Relaxed surfaces of GeFe3 (Pm-3m)

Miller indices refer to the conventional cell with roughly a = 3.7 Å. A slab's termination, or an adsorbate's site, needn't be the most stable one. Unless it was free, the lattice is the bulk crystal's, which may come from another functional.

A (111) slab (15 Fe and 5 Ge atoms, net moment 39.4 μB), relaxed in r2SCAN:
20
Lattice="5.1802 0 0 2.5901 4.4862 0 0 0 22.5992" pbc="T T F"
Ge 5.18 2.991 6.838
Fe 1.266 0.731 7.136
Fe 3.915 0.731 7.136
Fe 2.59 3.025 7.136
Ge 2.59 1.495 9.194
Fe 5.18 1.508 9.183
Fe 3.896 3.732 9.183
Fe 6.465 3.732 9.183
Ge 0 0 11.3
Fe 2.59 0 11.3
Fe 1.295 2.243 11.3
Fe 3.885 2.243 11.3
Fe 1.306 0.754 13.416
Fe 3.875 0.754 13.416
Fe 2.59 2.979 13.416
Ge 5.18 2.991 13.405
Fe 5.18 1.461 15.463
Fe 3.856 3.756 15.463
Fe 6.505 3.756 15.463
Ge 2.59 1.495 15.761

A (221) slab (54 Fe and 18 Ge atoms, net moment 142.8 μB), relaxed in r2SCAN:
72
Lattice="5.1802 0 0 0 15.5406 0 0 0 25.1289" pbc="T T F"
Ge 2.59 14.538 7.067
Fe 0 14.708 7.208
Fe 1.271 4.634 7.845
Fe 3.909 4.634 7.845
Fe 1.316 12.506 7.837
Fe 3.864 12.506 7.837
Ge 2.59 2.494 8.078
Ge 0 10.314 8.061
Fe 0 2.501 8.311
Fe 2.59 10.45 8.349
Fe 1.326 0.42 8.875
Fe 3.854 0.42 8.875
Fe 1.243 8.241 8.922
Fe 3.938 8.241 8.922
Ge 2.59 6.142 9.319
Fe 0 6.066 9.476
Ge 0 13.842 9.59
Fe 2.59 13.838 9.6
Fe 1.31 3.855 10.122
Fe 3.87 3.855 10.122
Fe 1.28 11.659 10.157
Fe 3.9 11.659 10.157
Ge 0 1.692 10.739
Fe 2.59 1.703 10.715
Fe 0 9.518 10.714
Ge 2.59 9.507 10.717
Fe 1.299 7.335 11.293
Fe 3.882 7.335 11.293
Fe 1.297 15.113 11.401
Fe 3.884 15.113 11.401
Ge 0 5.172 11.92
Fe 2.59 5.195 11.895
Fe 0 12.965 11.999
Ge 2.59 12.952 12.001
Fe 1.295 3.022 12.564
Fe 3.885 3.022 12.564
Fe 1.295 10.792 12.564
Fe 3.885 10.792 12.564
Ge 0 8.632 13.128
Fe 2.59 8.619 13.13
Fe 0 0.849 13.234
Ge 2.59 0.872 13.209
Fe 1.294 6.471 13.728
Fe 3.887 6.471 13.728
Fe 1.292 14.249 13.835
Fe 3.889 14.249 13.835
Fe 0 4.34 14.414
Ge 2.59 4.351 14.39
Ge 0 12.077 14.412
Fe 2.59 12.067 14.415
Fe 1.28 2.188 15.007
Fe 3.9 2.188 15.007
Fe 1.31 9.925 14.972
Fe 3.87 9.925 14.972
Fe 0 7.746 15.529
Ge 2.59 7.742 15.539
Fe 2.59 15.518 15.652
Ge 0 15.442 15.81
Fe 1.347 13.344 16.207
Fe 3.833 13.344 16.207
Fe 1.264 5.624 16.254
Fe 3.916 5.624 16.254
Fe 2.59 3.542 16.818
Fe 0 11.134 16.78
Ge 0 3.549 17.051
Ge 2.59 11.27 17.068
Fe 1.319 1.41 17.284
Fe 3.862 1.41 17.284
Fe 1.274 9.078 17.292
Fe 3.906 9.078 17.292
Fe 2.59 6.876 17.921
Ge 0 7.047 18.062

A (110) slab (24 Fe and 8 Ge atoms, net moment 64.2 μB), relaxed in r2SCAN:
32
Lattice="5.1802 0 0 0 7.3259 0 0 0 24.5004" pbc="T T F"
Fe 1.305 5.494 7.298
Fe 3.876 5.494 7.298
Ge 0 0.104 8.225
Ge 0 3.559 8.225
Fe 2.59 0.025 8.431
Fe 2.59 3.638 8.431
Fe 1.26 1.831 9.613
Fe 3.92 1.831 9.613
Fe 1.282 5.494 9.7
Fe 3.899 5.494 9.7
Fe 0 0.023 10.932
Fe 0 3.64 10.932
Ge 2.59 0.032 10.962
Ge 2.59 3.631 10.962
Fe 1.296 5.494 12.245
Fe 3.884 5.494 12.245
Fe 1.294 1.831 12.255
Fe 3.886 1.831 12.255
Ge 0 3.695 13.538
Ge 0 7.294 13.538
Fe 2.59 3.686 13.568
Fe 2.59 7.303 13.568
Fe 1.309 1.831 14.8
Fe 3.872 1.831 14.8
Fe 1.33 5.494 14.887
Fe 3.851 5.494 14.887
Fe 0 3.688 16.069
Fe 0 7.301 16.069
Ge 2.59 3.767 16.276
Ge 2.59 7.222 16.276
Fe 1.285 1.831 17.202
Fe 3.895 1.831 17.202

A (211) slab (42 Fe and 14 Ge atoms, net moment 110.7 μB), relaxed in r2SCAN:
56
Lattice="5.1802 0 0 0 12.6889 0 0 0 24.6078" pbc="T T F"
Ge 2.59 10.893 7.031
Fe 0 10.726 7.311
Fe 1.273 0.127 7.96
Fe 3.907 0.127 7.96
Fe 1.31 6.408 8.022
Fe 3.87 6.408 8.022
Ge 0 2.28 8.327
Ge 0 8.504 8.424
Fe 2.59 8.663 8.443
Fe 2.59 2.217 8.597
Fe 1.297 4.248 9.303
Fe 3.883 4.248 9.303
Fe 1.301 10.615 9.359
Fe 3.879 10.615 9.359
Fe 0 0.047 10.098
Ge 2.59 0.027 10.095
Ge 2.59 6.325 10.129
Fe 0 6.366 10.093
Fe 1.301 8.478 10.74
Fe 3.879 8.478 10.74
Fe 1.287 2.145 10.765
Fe 3.893 2.145 10.765
Ge 0 4.237 11.569
Fe 2.59 4.223 11.618
Ge 0 10.582 11.573
Fe 2.59 10.576 11.602
Fe 1.295 0 12.304
Fe 3.885 0 12.304
Fe 1.295 6.344 12.304
Fe 3.885 6.344 12.304
Fe 0 2.113 13.006
Ge 2.59 2.107 13.035
Fe 0 8.466 12.99
Ge 2.59 8.452 13.038
Fe 1.303 10.544 13.843
Fe 3.877 10.544 13.843
Fe 1.289 4.211 13.868
Fe 3.891 4.211 13.868
Fe 2.59 6.323 14.514
Ge 0 6.364 14.479
Fe 2.59 12.641 14.51
Ge 0 12.662 14.513
Fe 1.289 2.074 15.249
Fe 3.892 2.074 15.249
Fe 1.293 8.44 15.305
Fe 3.887 8.44 15.305
Fe 0 10.472 16.011
Fe 0 4.026 16.165
Ge 2.59 4.185 16.184
Ge 2.59 10.408 16.281
Fe 1.28 6.281 16.586
Fe 3.9 6.281 16.586
Fe 1.317 12.562 16.648
Fe 3.863 12.562 16.648
Fe 2.59 1.963 17.297
Ge 0 1.796 17.577
